Relaxed point defects in HfZrO4 (P21212)

Each is one defect in a periodic cell, named by the atoms that it adds and removes. Nearby atoms may have rearranged, and its site needn't be the most stable one. Unless it was free, the lattice is the bulk crystal's, which may come from another functional.

Hf in place of one O atom (Hf17O63Zr16, charge +6), loosely relaxed in r2SCAN:
96
Lattice="-9.8898 0 5.7366 -9.8898 0 -5.7366 0 -10.4584 5.7366" pbc="T T T"
Hf -10.135 -0.383 -5.331
O -8.862 -0.913 -3.758
Zr -9.879 -2.655 -3.075
Zr -7.384 -0.069 -2.515
Zr -12.349 -0.031 -2.477
O -6.323 -1.789 -1.985
O -8.587 -3.646 -1.858
O -11.163 -1.63 -1.838
Hf -9.976 -7.761 -0.957
O -8.551 -1.016 -0.857
O -11.201 -4.358 -0.773
O -6.34 -4.383 -0.789
O -13.444 -0.93 -0.792
O -3.612 -0.899 -0.806
O -8.557 -6.341 -0.611
Hf -12.358 -2.657 -0.335
Hf -7.397 -2.664 -0.335
Hf -14.879 -5.19 0.35
Hf -9.971 -0.168 0.288
Hf -5.034 -0.125 0.403
Hf -14.781 0 0.416
Hf -4.92 -5.152 0.45
Hf -9.846 -5.037 0.591
O -10.912 -7.034 0.69
O -5.992 -6.878 0.874
O -13.669 -3.597 0.904
O -3.811 -3.526 0.923
O -6.097 -1.763 0.901
O -15.937 -1.66 0.872
O -8.682 -3.51 1.034
O -11.057 -1.764 0.96
O -1.31 -1.846 1.041
O -13.539 -6.369 1.751
O -10.849 -9.555 1.97
O -6.091 -9.507 1.972
O -3.763 -6.159 1.985
O -15.89 -4.343 2.02
O -1.019 -4.343 2.036
O -8.85 -0.897 2.047
O -8.862 -6.229 2.093
O -10.989 -4.307 2.094
O -6.038 -4.34 2.079
O -13.704 -0.853 2.076
O -3.887 -0.915 2.092
Zr -14.843 -7.934 2.407
Zr -4.915 -7.831 2.512
Zr -14.825 -2.563 2.478
Zr -4.963 -2.621 2.59
Zr -9.93 -2.539 2.676
Zr -9.995 -7.832 2.763
Zr -12.503 -5.188 3.196
Zr -2.465 -5.168 3.193
Zr -17.307 -5.138 3.158
Zr -7.456 -0.045 3.249
Zr -7.467 -5.209 3.26
O -1.267 -6.985 3.527
O -8.442 -8.781 3.59
O -16.122 -6.842 3.632
O -13.477 -8.772 3.701
O -6.313 -6.903 3.688
O -11.393 -6.849 3.694
O -3.51 -3.498 3.744
O -3.549 -8.678 3.849
O -13.511 -3.482 3.751
O -6.38 -1.701 3.753
O -8.634 -3.571 3.905
O -11.133 -1.475 4.022
O -6.256 -9.59 4.849
O -11.177 -9.41 4.844
O -13.595 -6.116 4.825
O -3.66 -6.09 4.804
O -16.096 -9.526 4.861
O -8.584 -6.221 4.903
O -6.303 -4.259 4.906
O -11.277 -4.23 4.857
O -8.554 -0.873 4.977
O -1.299 -9.356 5.068
Hf -7.326 -7.871 5.232
Hf -16.839 -7.727 5.173
Hf -12.492 -7.806 5.276
Hf -12.479 -2.637 5.358
Hf -7.403 -2.572 5.405
Hf -2.872 -7.72 5.586
Hf -9.838 -5.034 6.008
O -8.737 -8.904 6.357
O -11.04 -6.786 6.352
O -6.018 -6.95 6.498
O -13.7 -8.756 6.593
O -3.876 -8.952 6.658
O -8.691 -3.492 6.701
Zr -9.892 -7.829 7.551
O -10.993 -9.565 7.732
O -6.15 -9.557 7.733
O -8.748 -6.141 7.723
Zr -12.376 -10.376 9.03
O -8.527 -8.687 9.531

Hf in place of one O atom (Hf17O63Zr16, charge -2), loosely relaxed in r2SCAN:
96
Lattice="-9.8898 0 5.7366 -9.8898 0 -5.7366 0 -10.4584 5.7366" pbc="T T T"
Hf -9.905 -0.016 -5.351
O -8.793 -0.879 -3.716
Zr -9.873 -2.57 -3.228
O -8.458 -3.487 -2.099
O -6.303 -1.67 -2.067
O -11.273 -1.726 -2.015
O -8.545 -0.895 -0.874
O -11.297 -4.33 -0.787
O -6.268 -4.293 -0.834
O -13.514 -0.941 -0.833
O -3.558 -0.909 -0.82
O -8.487 -6.128 -0.709
Hf -7.388 -2.572 -0.455
Hf -12.367 -2.636 -0.365
Hf -14.842 -5.286 0.416
Hf -4.932 -5.184 0.416
Hf -14.831 -0.008 0.38
Hf -4.94 -0.004 0.354
O -10.974 -7.053 0.627
Hf -9.873 -5.246 0.55
O -8.861 -3.375 0.575
O -8.71 -8.805 0.809
O -13.747 -3.561 0.819
O -3.775 -3.517 0.819
O -15.972 -1.687 0.801
O -6.044 -1.683 0.782
O -1.094 -1.729 0.799
O -11.061 -1.608 0.786
O -6.087 -6.87 0.872
O -11.21 -4.249 1.949
O -6.038 -4.22 1.926
O -11.061 -9.649 1.961
O -6.025 -9.543 1.997
O -13.762 -6.217 1.979
O -3.855 -6.089 2.046
O -13.734 -0.924 2.001
O -3.837 -0.876 2.007
O -8.756 -0.827 1.984
O -15.932 -4.375 2.054
O -1.106 -4.289 2.107
Zr -9.876 -7.833 2.344
Zr -9.844 -2.67 2.332
Zr -14.873 -2.621 2.444
Zr -14.871 -7.9 2.464
Zr -4.878 -7.854 2.455
Zr -4.919 -2.566 2.464
Zr -7.425 -10.404 3.222
Zr -7.201 -5.261 3.239
Zr -12.312 -0.087 3.212
Zr -12.353 -10.453 3.263
Zr -17.298 -5.243 3.323
Zr -12.526 -5.226 3.263
Zr -2.468 -5.207 3.329
Zr -7.438 -0.014 3.268
Hf -9.83 -5.258 3.403
O -1.424 -6.977 3.645
O -8.528 -8.76 3.717
O -3.558 -8.821 3.661
O -13.456 -8.732 3.688
O -16.189 -6.962 3.73
O -11.256 -6.95 3.71
O -6.228 -7.037 3.739
O -13.532 -3.459 3.741
O -8.481 -3.514 3.746
O -3.6 -3.496 3.716
O -11.242 -1.77 3.691
O -6.314 -1.718 3.697
O -6.312 -9.562 4.923
O -1.317 -9.576 4.856
O -16.147 -9.524 4.905
O -11.248 -9.544 4.914
O -13.538 -6.169 4.94
O -3.623 -6.187 4.908
O -8.521 -0.906 4.929
O -11.238 -4.351 4.96
O -6.257 -4.309 4.969
O -8.504 -6.077 5.053
Hf -2.492 -7.899 5.282
Hf -12.34 -7.833 5.308
Hf -7.449 -7.844 5.293
Hf -12.334 -2.614 5.31
Hf -7.427 -2.64 5.315
Hf -17.277 -7.834 5.364
Hf -9.865 -10.448 6.102
Hf -9.889 -5.216 6.322
O -13.695 -8.762 6.517
O -3.848 -8.773 6.521
O -8.781 -8.729 6.546
O -6.11 -6.96 6.562
O -11.024 -6.938 6.567
O -8.76 -3.503 6.578
O -10.989 -9.569 7.742
O -6.048 -9.602 7.757
O -8.807 -6.146 7.876
Zr -9.906 -7.888 8.234
O -8.504 -8.726 9.462

Hf in place of one O atom (Hf17O63Zr16, charge -4), loosely relaxed in r2SCAN:
96
Lattice="-9.8898 0 5.7366 -9.8898 0 -5.7366 0 -10.4584 5.7366" pbc="T T T"
Hf -9.929 -0.055 -5.32
O -8.804 -0.943 -3.689
Zr -9.882 -2.611 -3.207
O -8.413 -3.47 -2.132
O -6.289 -1.653 -2.082
O -11.275 -1.732 -2.011
O -8.532 -6.009 -0.887
O -6.24 -4.297 -0.865
O -8.531 -0.893 -0.869
O -11.292 -4.317 -0.786
O -13.514 -0.936 -0.822
O -3.573 -0.896 -0.814
Hf -7.372 -2.584 -0.486
Hf -12.352 -2.635 -0.359
Hf -14.855 -5.283 0.403
Hf -4.916 -5.173 0.415
Hf -4.959 -0.004 0.374
O -11.022 -7.025 0.637
Hf -9.775 -5.301 0.61
O -8.822 -3.371 0.572
O -8.624 -9.031 0.824
O -13.742 -3.564 0.803
O -3.785 -3.494 0.815
O -1.113 -1.786 0.822
O -15.972 -1.668 0.791
O -6.042 -1.691 0.772
O -11.04 -1.608 0.784
O -6.039 -6.86 0.857
O -6.055 -4.207 1.902
O -11.047 -9.674 1.978
O -5.98 -9.548 2.03
O -13.787 -6.217 1.979
O -15.929 -4.337 2.002
O -11.194 -4.224 1.967
O -13.715 -0.921 1.991
O -3.847 -0.876 2.026
O -8.743 -0.789 2.017
O -3.842 -6.055 2.057
O -1.098 -4.331 2.119
Zr -9.759 -7.791 2.209
Zr -9.811 -2.671 2.316
Zr -4.856 -7.828 2.44
Zr -14.87 -2.604 2.421
Zr -14.898 -7.892 2.49
Zr -4.939 -2.572 2.474
Zr -7.438 -10.396 3.187
Zr -7.268 -5.292 3.179
Zr -12.312 -0.086 3.213
Zr -12.342 -10.449 3.267
Zr -17.279 -5.268 3.279
Zr -12.53 -5.231 3.257
Zr -2.446 -5.206 3.378
Hf -9.861 -5.245 3.457
O -1.431 -7 3.646
O -8.515 -8.767 3.707
O -3.553 -8.814 3.656
O -13.463 -8.74 3.684
O -6.239 -7.061 3.722
O -16.202 -6.965 3.74
O -11.248 -6.957 3.711
O -3.597 -3.489 3.713
O -13.536 -3.445 3.72
O -11.244 -1.762 3.696
O -6.319 -1.704 3.704
O -8.49 -3.499 3.759
O -11.252 -9.567 4.939
O -6.321 -9.573 4.934
O -1.336 -9.594 4.883
O -13.54 -6.171 4.935
O -3.632 -6.201 4.909
O -6.248 -4.319 4.934
O -8.542 -0.95 4.935
O -16.188 -9.499 4.951
O -11.291 -4.362 4.993
O -8.502 -6.08 5.053
Hf -2.501 -7.915 5.296
Hf -12.309 -7.822 5.268
Hf -7.454 -7.843 5.265
Hf -7.42 -2.664 5.314
Hf -12.347 -2.611 5.297
Hf -17.434 -7.696 5.489
Hf -9.84 -10.451 6.117
Hf -14.841 -10.422 6.099
Hf -9.892 -5.227 6.313
O -3.863 -8.775 6.528
O -13.684 -8.743 6.508
O -8.78 -8.72 6.541
O -6.122 -6.958 6.56
O -11.026 -6.947 6.568
O -8.765 -3.52 6.575
O -10.979 -9.572 7.758
O -6.065 -9.604 7.784
O -8.789 -6.165 7.825
Zr -9.904 -7.878 8.231
Zr -7.449 -10.423 9.099
O -8.555 -8.691 9.514

Hf in place of one O atom (Hf17O63Zr16, charge +3, atomic moments summing to 0.8 μB), loosely relaxed in r2SCAN:
96
Lattice="-9.8898 0 5.7366 -9.8898 0 -5.7366 0 -10.4584 5.7366" pbc="T T T"
Hf -9.965 -0.235 -5.234
O -8.797 -0.929 -3.703
Zr -9.879 -2.676 -3.137
Zr -12.355 -0.025 -2.474
Zr -7.377 -0.001 -2.518
O -6.313 -1.723 -2.007
O -8.546 -3.621 -1.922
O -11.216 -1.699 -1.937
O -8.55 -0.955 -0.867
Hf -9.833 -7.87 -0.807
O -11.214 -4.339 -0.802
O -6.305 -4.327 -0.786
O -13.472 -0.963 -0.806
O -3.587 -0.889 -0.79
O -8.572 -6.266 -0.683
Hf -12.368 -2.661 -0.367
Hf -7.393 -2.608 -0.382
Hf -9.937 -0.1 0.329
Hf -14.913 -5.205 0.429
Hf -4.909 -5.158 0.424
Hf -4.993 -0.059 0.406
Hf -14.756 -0.041 0.423
Hf -9.851 -5.048 0.529
O -11.001 -6.939 0.689
O -6.025 -6.824 0.917
O -13.73 -3.552 0.862
O -8.712 -3.471 0.92
O -3.815 -3.503 0.866
O -1.228 -1.768 0.95
O -15.959 -1.673 0.865
O -11.043 -1.747 0.877
O -6.087 -1.714 0.859
O -6.163 -9.416 1.86
O -13.682 -6.222 1.931
O -3.789 -6.138 2.015
O -1.063 -4.342 2.039
O -8.828 -0.895 2.02
O -10.941 -9.589 2.055
O -8.834 -6.116 2.069
O -15.947 -4.362 2.088
O -10.994 -4.297 2.058
O -6.02 -4.319 2.071
O -13.749 -0.866 2.092
O -3.88 -0.888 2.063
Zr -14.857 -7.883 2.478
Zr -9.91 -7.848 2.534
Zr -4.924 -7.802 2.493
Zr -14.85 -2.619 2.497
Zr -4.939 -2.612 2.55
Zr -9.906 -2.558 2.593
Zr -12.42 -5.221 3.245
Zr -2.445 -5.224 3.24
Zr -7.431 -0.03 3.215
Zr -17.302 -5.272 3.297
Zr -7.425 -5.21 3.264
O -8.473 -8.749 3.615
O -11.329 -6.933 3.642
O -13.474 -8.763 3.704
O -1.401 -7.009 3.693
O -6.304 -6.921 3.721
O -13.486 -3.497 3.738
O -3.528 -3.519 3.72
O -6.362 -1.729 3.718
O -3.584 -8.723 3.777
O -16.179 -6.973 3.797
O -8.565 -3.533 3.789
O -11.225 -1.606 3.833
O -16.058 -9.637 4.84
O -6.26 -9.554 4.846
O -11.249 -9.518 4.911
O -8.539 -6.167 4.919
O -13.526 -6.126 4.881
O -3.709 -6.089 4.868
O -11.249 -4.269 4.889
O -6.315 -4.277 4.943
O -8.572 -0.896 4.926
O -1.292 -9.436 5.028
Hf -7.384 -7.852 5.288
Hf -12.404 -7.832 5.29
Hf -16.909 -7.968 5.432
Hf -2.785 -7.74 5.418
Hf -12.409 -2.616 5.351
Hf -7.417 -2.579 5.365
Hf -9.854 -5.129 6.071
O -8.771 -8.843 6.408
O -11.024 -6.843 6.424
O -13.712 -8.752 6.565
O -3.876 -8.829 6.61
O -6.093 -6.937 6.574
O -8.766 -3.469 6.601
O -11.009 -9.589 7.743
O -6.108 -9.548 7.724
Zr -9.89 -7.84 7.843
O -8.775 -6.092 7.752
Zr -12.367 -10.426 9.017
O -8.463 -8.705 9.387

Hf in place of one O atom (Hf17O63Zr16, charge +1, atomic moments summing to 0.8 μB), loosely relaxed in r2SCAN:
96
Lattice="-9.8898 0 5.7366 -9.8898 0 -5.7366 0 -10.4584 5.7366" pbc="T T T"
Hf -9.905 -0.049 -5.403
O -8.791 -0.859 -3.731
Zr -9.861 -2.543 -3.202
O -8.511 -3.531 -2.025
O -11.279 -1.694 -2.012
O -6.326 -1.7 -2.047
O -8.571 -0.946 -0.875
O -11.295 -4.298 -0.778
O -6.276 -4.298 -0.839
O -13.521 -0.919 -0.849
O -3.546 -0.909 -0.814
O -8.498 -6.145 -0.748
Hf -12.4 -2.602 -0.393
Hf -7.403 -2.606 -0.405
Hf -14.829 -5.262 0.413
Hf -9.889 -5.223 0.359
Hf -4.947 -5.189 0.409
Hf -14.843 -0.009 0.38
O -10.959 -6.957 0.727
O -8.723 -8.822 0.777
O -8.788 -3.504 0.77
O -3.767 -3.535 0.826
O -15.986 -1.711 0.771
O -11.019 -1.654 0.79
O -6.044 -1.681 0.778
O -1.09 -1.729 0.804
O -6.124 -6.858 0.896
O -13.694 -3.568 0.858
O -11.067 -9.621 1.923
O -6.037 -4.222 1.929
O -8.745 -0.839 1.949
O -6.032 -9.558 1.999
O -13.752 -6.185 1.981
O -3.867 -6.106 2.038
O -15.93 -4.349 2.032
O -13.742 -0.911 1.994
O -3.838 -0.874 1.995
O -11.002 -4.294 2.061
O -1.102 -4.274 2.132
Zr -9.838 -7.958 2.337
Zr -4.886 -7.874 2.447
Zr -14.882 -2.602 2.446
Zr -9.858 -2.475 2.368
Zr -14.855 -7.879 2.456
Zr -4.918 -2.56 2.451
Zr -12.375 -10.44 3.238
Zr -7.406 -10.436 3.243
Zr -12.363 -0.036 3.236
Zr -7.107 -5.297 3.252
Zr -17.278 -5.238 3.29
Zr -12.57 -5.173 3.275
Zr -2.509 -5.21 3.299
Hf -9.826 -5.382 3.463
O -11.277 -6.932 3.62
O -8.564 -3.618 3.631
O -8.53 -8.759 3.722
O -3.555 -8.777 3.688
O -13.46 -8.725 3.688
O -16.181 -6.955 3.738
O -1.392 -6.929 3.696
O -3.609 -3.495 3.73
O -11.238 -1.741 3.692
O -6.348 -1.742 3.672
O -6.247 -7.06 3.753
O -13.528 -3.438 3.752
O -1.304 -9.528 4.843
O -6.325 -9.563 4.928
O -16.166 -9.543 4.894
O -11.238 -9.505 4.871
O -3.608 -6.167 4.916
O -13.528 -6.144 4.913
O -11.211 -4.372 4.945
O -6.267 -4.309 4.925
O -8.564 -0.965 4.853
O -8.524 -6.083 5.041
Hf -7.433 -7.86 5.35
Hf -2.467 -7.863 5.325
Hf -17.271 -7.837 5.346
Hf -12.357 -7.826 5.306
Hf -12.334 -2.618 5.34
Hf -7.439 -2.641 5.301
Hf -4.931 -10.454 6.088
Hf -9.882 -10.414 6.054
Hf -9.892 -5.219 6.398
O -13.708 -8.751 6.507
O -3.837 -8.757 6.522
O -8.793 -8.745 6.553
O -11.039 -6.939 6.573
O -6.108 -6.928 6.569
O -8.749 -3.509 6.585
O -11.001 -9.599 7.727
O -6.044 -9.58 7.74
O -8.808 -6.175 7.884
Zr -9.93 -7.913 8.259
Zr -7.398 -10.45 8.99
O -8.502 -8.745 9.455

Hf in place of one O atom (Hf17O63Zr16, charge +5, atomic moments summing to 0.5 μB), loosely relaxed in r2SCAN:
96
Lattice="-9.8898 0 5.7366 -9.8898 0 -5.7366 0 -10.4584 5.7366" pbc="T T T"
Hf -10.058 -0.315 -5.261
O -8.833 -0.905 -3.719
Zr -9.87 -2.664 -3.097
Zr -12.356 -0.026 -2.476
Zr -7.373 -0.033 -2.505
O -6.315 -1.759 -1.992
O -8.568 -3.652 -1.882
O -11.194 -1.663 -1.888
Hf -9.92 -7.827 -0.884
O -8.555 -0.998 -0.867
O -11.208 -4.35 -0.791
O -6.315 -4.359 -0.784
O -13.473 -0.951 -0.798
O -3.609 -0.895 -0.801
O -8.562 -6.303 -0.674
Hf -12.373 -2.66 -0.357
Hf -7.388 -2.642 -0.358
Hf -9.965 -0.159 0.302
Hf -14.894 -5.201 0.378
Hf -4.898 -5.148 0.435
Hf -5.019 -0.101 0.411
Hf -14.78 -0.014 0.424
Hf -9.833 -5.034 0.542
O -10.928 -6.997 0.699
O -5.987 -6.846 0.91
O -13.7 -3.586 0.882
O -3.807 -3.507 0.891
O -11.057 -1.769 0.917
O -15.951 -1.666 0.872
O -6.096 -1.744 0.888
O -8.692 -3.486 0.981
O -1.265 -1.811 0.994
O -13.567 -6.349 1.793
O -6.108 -9.462 1.948
O -10.901 -9.555 2.022
O -3.75 -6.152 1.992
O -1.031 -4.341 2.035
O -8.854 -0.892 2.035
O -8.824 -6.169 2.059
O -15.901 -4.379 2.065
O -10.984 -4.316 2.068
O -6.017 -4.331 2.073
O -13.729 -0.859 2.082
O -3.883 -0.908 2.08
Zr -14.867 -7.914 2.458
Zr -4.893 -7.813 2.525
Zr -14.84 -2.594 2.485
Zr -9.93 -2.556 2.638
Zr -4.951 -2.615 2.575
Zr -9.949 -7.812 2.657
Zr -17.303 -5.224 3.233
Zr -12.463 -5.206 3.206
Zr -2.438 -5.198 3.217
Zr -7.466 -0.034 3.235
Zr -7.438 -5.2 3.257
O -8.455 -8.758 3.599
O -1.26 -7.009 3.596
O -13.492 -8.774 3.718
O -16.178 -6.934 3.743
O -11.352 -6.894 3.673
O -6.296 -6.902 3.708
O -13.491 -3.491 3.735
O -3.512 -3.52 3.724
O -6.381 -1.703 3.73
O -8.6 -3.552 3.848
O -3.551 -8.682 3.851
O -11.183 -1.525 3.918
O -13.569 -6.125 4.827
O -3.671 -6.096 4.827
O -16.124 -9.565 4.876
O -6.26 -9.57 4.859
O -11.229 -9.474 4.891
O -8.562 -6.191 4.896
O -6.304 -4.259 4.924
O -11.259 -4.244 4.853
O -8.573 -0.874 4.953
O -1.314 -9.389 5.079
Hf -7.341 -7.852 5.247
Hf -12.464 -7.826 5.282
Hf -12.443 -2.622 5.344
Hf -16.897 -7.824 5.356
Hf -7.41 -2.565 5.378
Hf -2.844 -7.721 5.574
Hf -9.836 -5.057 6.025
O -8.752 -8.881 6.363
O -11.037 -6.8 6.373
O -6.054 -6.946 6.543
O -13.703 -8.756 6.593
O -8.729 -3.461 6.647
O -3.885 -8.913 6.665
Zr -9.889 -7.834 7.61
O -11.007 -9.568 7.729
O -6.14 -9.555 7.745
O -8.755 -6.114 7.704
Zr -12.383 -10.389 9.026
O -8.576 -8.666 9.392

Hf in place of one O atom (Hf17O63Zr16, charge -1, atomic moments summing to 0.8 μB), loosely relaxed in r2SCAN:
96
Lattice="-9.8898 0 5.7366 -9.8898 0 -5.7366 0 -10.4584 5.7366" pbc="T T T"
Hf -9.903 -0.033 -5.376
O -8.798 -0.865 -3.717
Zr -9.865 -2.566 -3.224
Zr -12.365 -0.003 -2.475
O -8.454 -3.489 -2.097
O -6.303 -1.66 -2.065
O -11.27 -1.72 -2.016
O -8.546 -0.886 -0.881
O -11.288 -4.329 -0.773
O -6.27 -4.293 -0.835
O -13.513 -0.936 -0.838
O -3.548 -0.906 -0.817
O -8.486 -6.131 -0.711
Hf -7.386 -2.568 -0.457
Hf -12.37 -2.633 -0.373
Hf -14.835 -5.275 0.416
Hf -4.938 -5.186 0.421
Hf -14.83 -0.003 0.38
Hf -9.861 -5.247 0.517
O -8.86 -3.383 0.575
O -10.968 -7.035 0.676
O -8.725 -8.809 0.809
O -13.734 -3.559 0.83
O -3.772 -3.522 0.823
O -15.974 -1.682 0.799
O -6.04 -1.678 0.776
O -1.088 -1.733 0.799
O -11.057 -1.622 0.789
O -6.101 -6.865 0.883
O -11.096 -9.641 1.926
O -6.042 -4.21 1.928
O -6.029 -9.537 1.993
O -13.771 -6.208 1.988
O -15.932 -4.363 2.045
O -11.2 -4.301 1.982
O -13.736 -0.915 1.999
O -3.838 -0.871 2
O -8.748 -0.846 1.977
O -3.858 -6.088 2.053
O -1.098 -4.294 2.115
Zr -9.834 -2.655 2.319
Zr -9.893 -7.925 2.365
Zr -14.877 -2.608 2.436
Zr -14.869 -7.9 2.467
Zr -4.874 -7.857 2.464
Zr -4.913 -2.56 2.461
Zr -7.418 -10.405 3.221
Zr -7.178 -5.253 3.243
Zr -12.313 -0.086 3.216
Zr -17.288 -5.241 3.314
Zr -12.568 -5.203 3.279
Zr -2.473 -5.212 3.331
Zr -7.428 -0.012 3.259
Hf -9.838 -5.274 3.415
O -3.554 -8.815 3.672
O -13.457 -8.736 3.69
O -8.52 -8.727 3.705
O -16.189 -6.962 3.736
O -6.243 -7.035 3.737
O -1.411 -6.97 3.662
O -11.275 -6.939 3.674
O -3.594 -3.496 3.719
O -11.241 -1.78 3.686
O -6.321 -1.724 3.69
O -13.548 -3.453 3.754
O -8.511 -3.531 3.771
O -1.306 -9.565 4.845
O -16.147 -9.527 4.899
O -11.228 -9.529 4.889
O -6.315 -9.549 4.918
O -13.54 -6.17 4.941
O -3.615 -6.186 4.917
O -8.52 -0.915 4.916
O -8.522 -6.086 5.009
O -11.235 -4.361 4.958
O -6.249 -4.302 4.95
Hf -2.477 -7.894 5.297
Hf -12.342 -7.838 5.31
Hf -7.435 -7.844 5.322
Hf -12.332 -2.613 5.318
Hf -7.429 -2.64 5.317
Hf -17.272 -7.841 5.363
Hf -4.936 -10.456 6.084
Hf -9.87 -10.449 6.101
Hf -9.891 -5.224 6.343
O -13.696 -8.754 6.517
O -3.851 -8.761 6.519
O -8.781 -8.738 6.547
O -11.024 -6.943 6.565
O -6.113 -6.94 6.569
O -8.755 -3.512 6.584
O -10.991 -9.575 7.735
O -6.052 -9.594 7.745
O -8.803 -6.158 7.871
Zr -9.909 -7.898 8.245
O -8.503 -8.733 9.463

Hf in place of one O atom (Hf17O63Zr16, charge -3, atomic moments summing to 0.8 μB), loosely relaxed in r2SCAN:
96
Lattice="-9.8898 0 5.7366 -9.8898 0 -5.7366 0 -10.4584 5.7366" pbc="T T T"
Hf -9.929 -0.054 -5.343
O -8.802 -0.923 -3.703
Zr -9.881 -2.598 -3.214
O -8.437 -3.483 -2.113
O -6.3 -1.66 -2.079
O -11.275 -1.729 -2.012
O -8.538 -0.89 -0.874
O -8.506 -6.074 -0.804
O -11.295 -4.32 -0.784
O -6.254 -4.292 -0.849
O -13.515 -0.937 -0.827
O -3.569 -0.904 -0.82
Hf -7.379 -2.575 -0.473
Hf -12.359 -2.633 -0.36
Hf -14.847 -5.286 0.411
Hf -4.923 -5.176 0.415
Hf -4.948 -0.004 0.364
O -10.986 -7.04 0.62
Hf -9.826 -5.262 0.589
O -8.844 -3.362 0.572
O -8.671 -8.962 0.806
O -13.744 -3.563 0.811
O -3.781 -3.504 0.817
O -1.111 -1.773 0.814
O -15.973 -1.675 0.794
O -6.042 -1.686 0.775
O -11.051 -1.604 0.788
O -6.064 -6.858 0.872
O -6.048 -4.206 1.913
O -11.057 -9.667 1.961
O -6.003 -9.542 2.015
O -13.773 -6.221 1.979
O -15.929 -4.358 2.029
O -11.197 -4.224 1.966
O -13.728 -0.921 1.994
O -3.841 -0.874 2.016
O -8.748 -0.799 2.002
O -3.849 -6.067 2.055
O -1.1 -4.319 2.111
Zr -9.819 -7.812 2.264
Zr -9.822 -2.66 2.325
Zr -4.865 -7.838 2.45
Zr -14.873 -2.611 2.431
Zr -14.887 -7.897 2.483
Zr -4.927 -2.564 2.471
Zr -7.439 -10.399 3.198
Zr -7.225 -5.27 3.211
Zr -12.313 -0.086 3.209
Zr -12.344 -10.449 3.263
Zr -17.289 -5.255 3.302
Zr -12.53 -5.233 3.259
Hf -9.837 -5.252 3.441
Zr -2.456 -5.206 3.359
O -1.43 -6.991 3.641
O -8.516 -8.754 3.706
O -3.555 -8.817 3.659
O -13.46 -8.738 3.686
O -16.198 -6.965 3.744
O -11.253 -6.955 3.712
O -6.227 -7.05 3.737
O -13.535 -3.455 3.727
O -8.485 -3.502 3.75
O -3.597 -3.49 3.714
O -11.241 -1.761 3.697
O -6.314 -1.705 3.703
O -11.251 -9.557 4.926
O -6.317 -9.572 4.928
O -1.331 -9.589 4.866
O -16.175 -9.496 4.937
O -13.538 -6.169 4.938
O -3.625 -6.194 4.912
O -8.534 -0.935 4.928
O -8.499 -6.087 5.047
O -11.266 -4.359 4.973
O -6.248 -4.312 4.953
Hf -2.496 -7.91 5.288
Hf -12.322 -7.827 5.287
Hf -7.445 -7.849 5.281
Hf -7.423 -2.654 5.314
Hf -12.346 -2.615 5.299
Hf -17.362 -7.767 5.44
Hf -14.837 -10.439 6.106
Hf -9.853 -10.447 6.108
Hf -9.889 -5.226 6.315
O -13.69 -8.751 6.512
O -3.857 -8.772 6.524
O -8.781 -8.723 6.543
O -6.117 -6.959 6.567
O -11.022 -6.944 6.565
O -8.761 -3.517 6.575
O -10.985 -9.568 7.749
O -6.057 -9.603 7.773
O -8.797 -6.154 7.848
Zr -9.905 -7.883 8.233
Zr -7.444 -10.444 9.057
O -8.531 -8.706 9.489

Zr in place of one O atom (Hf16O63Zr17, charge +2), loosely relaxed in r2SCAN:
96
Lattice="-9.8898 0 5.7366 -9.8898 0 -5.7366 0 -10.4584 5.7366" pbc="T T T"
Hf -9.906 -0.069 -5.446
O -8.798 -0.833 -3.743
Zr -9.847 -2.515 -3.185
O -8.51 -3.534 -2.021
O -11.286 -1.689 -2.014
O -6.33 -1.691 -2.046
O -13.524 -0.914 -0.854
O -8.584 -0.945 -0.897
O -11.3 -4.298 -0.776
O -6.273 -4.291 -0.834
O -3.548 -0.915 -0.823
O -8.499 -6.155 -0.745
Hf -12.406 -2.601 -0.393
Hf -7.413 -2.607 -0.403
Hf -9.913 -5.243 0.324
Hf -14.82 -5.257 0.431
Hf -4.938 -5.2 0.398
Hf -14.846 -0.01 0.384
O -10.974 -6.966 0.743
O -8.763 -8.814 0.778
O -8.789 -3.537 0.775
O -3.764 -3.541 0.827
O -15.985 -1.707 0.786
O -6.05 -1.681 0.775
O -1.084 -1.734 0.801
O -11.015 -1.648 0.778
O -6.116 -6.865 0.887
O -13.691 -3.564 0.863
O -11.112 -9.632 1.875
O -6.029 -4.226 1.926
O -8.724 -0.831 1.922
O -6.044 -9.55 1.992
O -13.742 -6.186 1.987
O -3.87 -6.109 2.036
O -15.923 -4.347 2.042
O -13.744 -0.916 1.991
O -3.84 -0.873 1.977
O -10.978 -4.295 2.065
O -1.095 -4.26 2.162
Zr -9.924 -8.062 2.331
Zr -9.845 -2.446 2.338
Zr -4.893 -7.874 2.445
Zr -4.914 -2.555 2.443
Zr -14.856 -7.879 2.46
Zr -14.876 -2.604 2.461
Zr -12.405 -10.456 3.246
Zr -7.408 -10.43 3.241
Zr -12.364 -0.042 3.227
Zr -7.073 -5.263 3.271
Zr -17.263 -5.239 3.302
Zr -12.553 -5.19 3.28
Zr -2.525 -5.215 3.302
Zr -9.816 -5.327 3.505
O -11.227 -6.955 3.622
O -8.547 -3.574 3.616
O -3.561 -8.782 3.685
O -13.455 -8.723 3.689
O -8.54 -8.711 3.695
O -16.179 -6.959 3.749
O -1.388 -6.92 3.704
O -3.611 -3.494 3.733
O -11.228 -1.745 3.691
O -6.333 -1.74 3.678
O -6.249 -7.036 3.756
O -13.509 -3.458 3.751
O -11.218 -9.494 4.831
O -1.299 -9.522 4.817
O -8.559 -0.971 4.836
O -6.338 -9.554 4.919
O -16.165 -9.548 4.893
O -13.508 -6.157 4.909
O -3.611 -6.166 4.917
O -6.269 -4.305 4.937
O -8.552 -6.096 5.043
O -11.21 -4.39 4.996
Hf -2.476 -7.869 5.317
Hf -12.353 -7.838 5.324
Hf -12.337 -2.616 5.342
Hf -7.429 -2.626 5.317
Hf -7.429 -7.854 5.36
Hf -17.272 -7.848 5.351
Hf -9.882 -10.403 6.04
Hf -4.938 -10.453 6.075
O -13.703 -8.759 6.514
O -3.848 -8.755 6.515
O -8.797 -8.739 6.547
Hf -9.893 -5.211 6.479
O -11.037 -6.934 6.583
O -6.111 -6.918 6.577
O -8.742 -3.507 6.596
O -11.007 -9.602 7.707
O -6.041 -9.576 7.729
O -8.806 -6.185 7.903
Zr -9.936 -7.933 8.276
Zr -7.381 -10.45 8.982
O -8.5 -8.758 9.457
